Relaxed structures from a DFT study of these cases:
- SmAlO3 (Pnma)
- perovskite SmAlO3; stress-free
- ilmenite-type SmAlO3; stress-free
- 4H hexagonal SmAlO3; stress-free

They can include metastable forms, forms that only their symmetry keeps from distorting, and reference structures, such as a clean host or a free molecule. Many lattices were held, and may come from another functional. Learned potentials proposed many of the starting structures, and made any amorphous part.

A crystal, started in the perovskite structure (SmAlO3), relaxed in PBEsol with the lattice free:
{"group": "Pnma", "cell": {"a": 5.294, "b": 7.458, "c": 5.27}, "sites": [["Al", "4b", 0, 0, 0.5], ["O", "4c", 0.0121, 0.75, 0.4291], ["O", "8d", 0.22, 0.538, 0.7792], ["Sm", "4c", 0.0337, 0.25, 0.0083]]}

A crystal, started in the perovskite structure (SmAlO3), relaxed in r2SCAN+rVV10 with the lattice free:
{"group": "Pnma", "cell": {"a": 5.27, "b": 7.45, "c": 5.279}, "sites": [["Al", "4b", 0, 0, 0.5], ["O", "4c", 0.0086, 0.25, 0.5665], ["O", "8d", 0.2257, 0.0354, 0.2264], ["Sm", "4c", 0.0249, 0.75, 0.9936]]}

A crystal, started in the perovskite structure (SmAlO3), relaxed in LDA with the lattice free:
{"group": "Pnma", "cell": {"a": 5.239, "b": 7.393, "c": 5.234}, "sites": [["Al", "4b", 0, 0, 0.5], ["O", "4c", 0.0105, 0.75, 0.4307], ["O", "8d", 0.2222, 0.5373, 0.777], ["Sm", "4c", 0.0307, 0.25, 0.0076]]}

A crystal, started in the ilmenite structure (SmAlO3), relaxed in PBEsol with the lattice free:
{"group": "R-3", "cell": {"a": 5.258, "c": 14.642}, "sites": [["Al", "6c", 0, 0, 0.1571], ["O", "18f", 0.0134, 0.6108, 0.4255], ["Sm", "6c", 0, 0, 0.3718]]}

A crystal, started in the ilmenite structure (SmAlO3), loosely relaxed in r2SCAN+rVV10 with the lattice free:
{"group": "R-3", "cell": {"a": 5.245, "c": 14.706}, "sites": [["Al", "6c", 0, 0, 0.1574], ["O", "18f", 0.0124, 0.6092, 0.4261], ["Sm", "6c", 0, 0, 0.3723]]}

A crystal, started in the ilmenite structure (SmAlO3), loosely relaxed in LDA with the lattice free:
{"group": "R-3", "cell": {"a": 5.217, "c": 14.507}, "sites": [["Al", "6c", 0, 0, 0.157], ["O", "18f", 0.0134, 0.6093, 0.4253], ["Sm", "6c", 0, 0, 0.3719]]}

A crystal, started in the hexagonal perovskite structure (SmAlO3), relaxed in PBEsol with the lattice free:
{"group": "P31c", "cell": {"a": 5.317, "c": 8.88}, "sites": [["Al", "2b", "1/3", "2/3", 0.1076], ["Al", "2b", "1/3", "2/3", 0.3852], ["O", "6c", 0.0029, 0.4326, 0.9929], ["O", "6c", 0.1093, 0.7565, 0.2415], ["Sm", "2a", 0, 0, 0.0441], ["Sm", "2b", "1/3", "2/3", 0.7637]]}

A crystal, started in the hexagonal perovskite structure (SmAlO3), loosely relaxed in r2SCAN+rVV10 with the lattice free:
{"group": "P31c", "cell": {"a": 5.309, "c": 8.807}, "sites": [["Al", "2b", "1/3", "2/3", 0.1088], ["Al", "2b", "1/3", "2/3", 0.3854], ["O", "6c", 0.0013, 0.4374, 0.9952], ["O", "6c", 0.1134, 0.7616, 0.2435], ["Sm", "2a", 0, 0, 0.0347], ["Sm", "2b", "1/3", "2/3", 0.7586]]}

A crystal, started in the hexagonal perovskite structure (SmAlO3), loosely relaxed in LDA with the lattice free:
{"group": "P31c", "cell": {"a": 5.268, "c": 8.752}, "sites": [["Al", "2b", "1/3", "2/3", 0.1082], ["Al", "2b", "1/3", "2/3", 0.3854], ["O", "6c", 0.002, 0.4353, 0.9944], ["O", "6c", 0.111, 0.7606, 0.2428], ["Sm", "2a", 0, 0, 0.0383], ["Sm", "2b", "1/3", "2/3", 0.7604]]}
